Relaxed structures from a DFT study of HfCl4 adsorbed on bare α-MoO3(010)

They can include metastable forms and reference structures, such as a clean host or a free molecule. Learned potentials proposed many of the starting structures, and made any amorphous part.

A slab (Cl4HfMo18O54), relaxed in r2SCAN+rVV10 with the first 27 atoms held:
77
Lattice="11.0355 0 0 0 11.7096 0 0 0 27" pbc="T T F"
O 2.753 3.767 5
O 6.432 3.767 5
O 10.111 3.767 5
O 2.753 7.671 5
O 6.432 7.671 5
O 10.111 7.671 5
O 2.753 11.574 5
O 6.432 11.574 5
O 10.111 11.574 5
Mo 2.754 3.602 6.657
Mo 6.432 3.602 6.657
Mo 10.111 3.602 6.657
Mo 2.754 7.505 6.657
Mo 6.432 7.505 6.657
Mo 10.111 7.505 6.657
Mo 2.754 11.409 6.657
Mo 6.432 11.409 6.657
Mo 10.111 11.409 6.657
O 2.754 1.868 6.876
O 6.432 1.868 6.876
O 10.111 1.868 6.876
O 2.754 5.771 6.876
O 6.432 5.771 6.876
O 10.111 5.771 6.876
O 2.754 9.674 6.876
O 6.432 9.674 6.876
O 10.111 9.674 6.876
O 0.914 0 7.232
O 0.913 3.893 7.193
O 4.594 3.9 7.187
O 8.274 3.897 7.191
O 0.913 7.811 7.191
O 4.594 7.805 7.184
O 8.274 7.807 7.193
O 4.585 11.705 7.188
O 8.277 11.703 7.188
O 2.757 3.893 9.01
O 6.431 3.892 9.023
O 2.762 7.805 9.006
O 6.429 7.803 9.016
O 10.112 7.803 9.045
O 6.43 11.707 9.001
O 10.112 11.703 9.047
O 10.117 3.893 9.056
O 2.743 11.702 9.052
O 4.587 2.022 9.336
O 0.915 5.939 9.281
O 4.593 5.93 9.338
O 8.273 5.927 9.315
O 4.592 9.84 9.338
O 0.914 2.013 9.373
O 8.276 2.026 9.351
O 0.917 9.829 9.381
O 8.271 9.833 9.363
Mo 0.908 0.284 9.554
Mo 4.598 0.288 9.569
Mo 8.255 0.29 9.574
Mo 0.925 4.215 9.556
Mo 4.595 4.195 9.561
Mo 8.27 4.197 9.572
Mo 0.924 8.087 9.564
Mo 4.595 8.101 9.56
Mo 8.27 8.093 9.568
O 0.867 0.112 11.243
O 4.652 0.133 11.223
O 8.171 0.132 11.226
O 4.587 4.029 11.217
O 0.998 4.108 11.214
O 8.227 4.071 11.229
O 0.988 7.862 11.211
O 4.588 7.936 11.216
O 8.227 7.896 11.219
Cl 10.26 2.087 12.801
Cl 10.212 9.861 12.804
Hf 0.232 0.106 13.519
Cl 2.546 0.067 13.735
Cl 10.636 0.117 15.737

A slab (Cl4HfMo18O54), relaxed in r2SCAN+rVV10 with the first 27 atoms held:
77
Lattice="11.0355 0 0 0 11.7096 0 0 0 27" pbc="T T F"
O 2.753 3.767 5
O 6.432 3.767 5
O 10.111 3.767 5
O 2.753 7.671 5
O 6.432 7.671 5
O 10.111 7.671 5
O 2.753 11.574 5
O 6.432 11.574 5
O 10.111 11.574 5
Mo 2.754 3.602 6.657
Mo 6.432 3.602 6.657
Mo 10.111 3.602 6.657
Mo 2.754 7.505 6.657
Mo 6.432 7.505 6.657
Mo 10.111 7.505 6.657
Mo 2.754 11.409 6.657
Mo 6.432 11.409 6.657
Mo 10.111 11.409 6.657
O 2.754 1.868 6.876
O 6.432 1.868 6.876
O 10.111 1.868 6.876
O 2.754 5.771 6.876
O 6.432 5.771 6.876
O 10.111 5.771 6.876
O 2.754 9.674 6.876
O 6.432 9.674 6.876
O 10.111 9.674 6.876
O 0.915 0 7.194
O 4.592 0.002 7.191
O 8.273 0.002 7.191
O 0.915 3.902 7.239
O 4.586 3.893 7.183
O 8.279 3.893 7.183
O 0.915 7.796 7.193
O 4.592 7.806 7.186
O 8.273 7.806 7.186
O 6.432 0.003 9.009
O 6.432 3.902 8.998
O 2.748 7.797 9.023
O 6.432 7.793 9.021
O 10.117 7.797 9.023
O 2.76 11.706 9.034
O 10.104 11.706 9.033
O 2.751 3.892 9.055
O 10.114 3.892 9.055
O 4.582 5.932 9.286
O 8.282 5.932 9.286
O 0.914 9.837 9.306
O 4.595 9.828 9.33
O 8.27 9.828 9.33
O 0.915 2.015 9.368
O 4.595 2.038 9.392
O 8.27 2.038 9.392
O 0.915 5.908 9.384
Mo 0.915 0.276 9.571
Mo 4.598 0.293 9.571
Mo 8.267 0.293 9.57
Mo 0.915 4.176 9.552
Mo 4.607 4.206 9.57
Mo 8.258 4.206 9.57
Mo 0.915 8.109 9.559
Mo 4.593 8.095 9.555
Mo 8.272 8.095 9.555
O 0.914 0.068 11.221
O 4.636 0.079 11.22
O 8.23 0.079 11.219
O 0.915 3.97 11.238
O 4.697 4.13 11.227
O 8.168 4.129 11.227
O 4.594 7.92 11.211
O 8.271 7.92 11.211
O 0.914 7.973 11.217
Cl 2.868 2.243 12.776
Cl 9.999 2.247 12.779
Hf 0.917 3.302 13.497
Cl 0.922 5.622 13.706
Cl 0.919 2.689 15.72

A slab (Cl4HfMo18O54), relaxed in r2SCAN+rVV10 with the first 27 atoms held:
77
Lattice="11.0355 0 0 0 11.7096 0 0 0 27" pbc="T T F"
O 2.753 3.767 5
O 6.432 3.767 5
O 10.111 3.767 5
O 2.753 7.671 5
O 6.432 7.671 5
O 10.111 7.671 5
O 2.753 11.574 5
O 6.432 11.574 5
O 10.111 11.574 5
Mo 2.754 3.602 6.657
Mo 6.432 3.602 6.657
Mo 10.111 3.602 6.657
Mo 2.754 7.505 6.657
Mo 6.432 7.505 6.657
Mo 10.111 7.505 6.657
Mo 2.754 11.409 6.657
Mo 6.432 11.409 6.657
Mo 10.111 11.409 6.657
O 2.754 1.868 6.876
O 6.432 1.868 6.876
O 10.111 1.868 6.876
O 2.754 5.771 6.876
O 6.432 5.771 6.876
O 10.111 5.771 6.876
O 2.754 9.674 6.876
O 6.432 9.674 6.876
O 10.111 9.674 6.876
O 4.593 0 7.239
O 0.916 3.903 7.186
O 4.593 3.893 7.193
O 8.271 3.903 7.186
O 0.916 7.808 7.191
O 4.593 7.806 7.193
O 8.27 7.808 7.191
O 0.922 11.7 7.184
O 8.264 11.7 7.184
O 10.111 -0.001 8.998
O 2.76 3.893 9.024
O 6.426 3.893 9.023
O 10.111 3.89 9.021
O 2.747 7.803 9.032
O 6.439 7.803 9.033
O 10.111 7.81 9.009
O 2.757 11.699 9.055
O 6.428 11.699 9.055
O 0.925 2.029 9.287
O 8.261 2.029 9.287
O 0.913 5.924 9.331
O 4.593 5.935 9.305
O 8.274 5.924 9.33
O 4.593 2.005 9.387
O 0.913 9.845 9.39
O 4.593 9.822 9.366
O 8.273 9.845 9.39
Mo 0.901 0.303 9.569
Mo 4.593 0.273 9.553
Mo 8.285 0.303 9.569
Mo 0.915 4.191 9.556
Mo 4.593 4.207 9.559
Mo 8.271 4.191 9.556
Mo 0.91 8.101 9.57
Mo 4.593 8.083 9.57
Mo 8.276 8.1 9.569
O 4.593 0.064 11.24
O 0.812 0.224 11.226
O 8.374 0.225 11.226
O 0.914 4.017 11.212
O 8.272 4.017 11.211
O 4.593 4.072 11.217
O 0.873 7.887 11.218
O 4.592 7.877 11.221
O 8.315 7.886 11.218
Cl 6.545 10.041 12.776
Cl 2.641 10.051 12.786
Hf 4.598 11.101 13.501
Cl 4.607 1.709 13.726
Cl 4.603 10.475 15.72

A slab (Cl4HfMo18O54), relaxed in r2SCAN+rVV10 with the first 27 atoms held:
77
Lattice="11.0355 0 0 0 11.7096 0 0 0 27" pbc="T T F"
O 2.753 3.767 5
O 6.432 3.767 5
O 10.111 3.767 5
O 2.753 7.671 5
O 6.432 7.671 5
O 10.111 7.671 5
O 2.753 11.574 5
O 6.432 11.574 5
O 10.111 11.574 5
Mo 2.754 3.602 6.657
Mo 6.432 3.602 6.657
Mo 10.111 3.602 6.657
Mo 2.754 7.505 6.657
Mo 6.432 7.505 6.657
Mo 10.111 7.505 6.657
Mo 2.754 11.409 6.657
Mo 6.432 11.409 6.657
Mo 10.111 11.409 6.657
O 2.754 1.868 6.876
O 6.432 1.868 6.876
O 10.111 1.868 6.876
O 2.754 5.771 6.876
O 6.432 5.771 6.876
O 10.111 5.771 6.876
O 2.754 9.674 6.876
O 6.432 9.674 6.876
O 10.111 9.674 6.876
O 0.917 0.001 7.193
O 4.591 0.005 7.191
O 8.272 -0.001 7.183
O 0.92 3.896 7.189
O 4.592 3.903 7.232
O 8.264 3.898 7.187
O 0.918 7.8 7.192
O 4.591 7.796 7.193
O 8.272 7.802 7.187
O 2.756 3.896 9.047
O 6.422 3.895 9.049
O 10.108 3.9 9.001
O 6.435 7.796 9.009
O 10.109 7.795 9.023
O 2.755 11.706 9.046
O 6.44 11.707 9.005
O 10.107 11.706 9.016
O 2.76 7.796 9.056
O 8.27 2.033 9.337
O 0.919 5.929 9.349
O 8.265 5.925 9.336
O 0.916 9.83 9.315
O 4.594 9.842 9.281
O 8.271 9.833 9.337
O 0.914 2.027 9.363
O 4.596 2.022 9.38
O 4.593 5.916 9.373
Mo 0.912 0.286 9.568
Mo 4.603 0.28 9.564
Mo 8.273 0.295 9.559
Mo 0.898 4.193 9.573
Mo 4.587 4.186 9.553
Mo 8.277 4.191 9.568
Mo 0.913 8.1 9.571
Mo 4.604 8.119 9.555
Mo 8.274 8.098 9.56
O 0.869 0.09 11.219
O 4.668 0.056 11.211
O 8.267 0.129 11.215
O 0.813 4.037 11.226
O 4.548 4.013 11.243
O 8.327 4.035 11.222
O 8.265 7.932 11.216
O 0.871 7.971 11.229
O 4.678 8.012 11.213
Cl 2.847 2.054 12.792
Cl 2.909 5.991 12.797
Hf 3.906 4.004 13.515
Cl 6.218 3.953 13.743
Cl 3.259 4.013 15.728
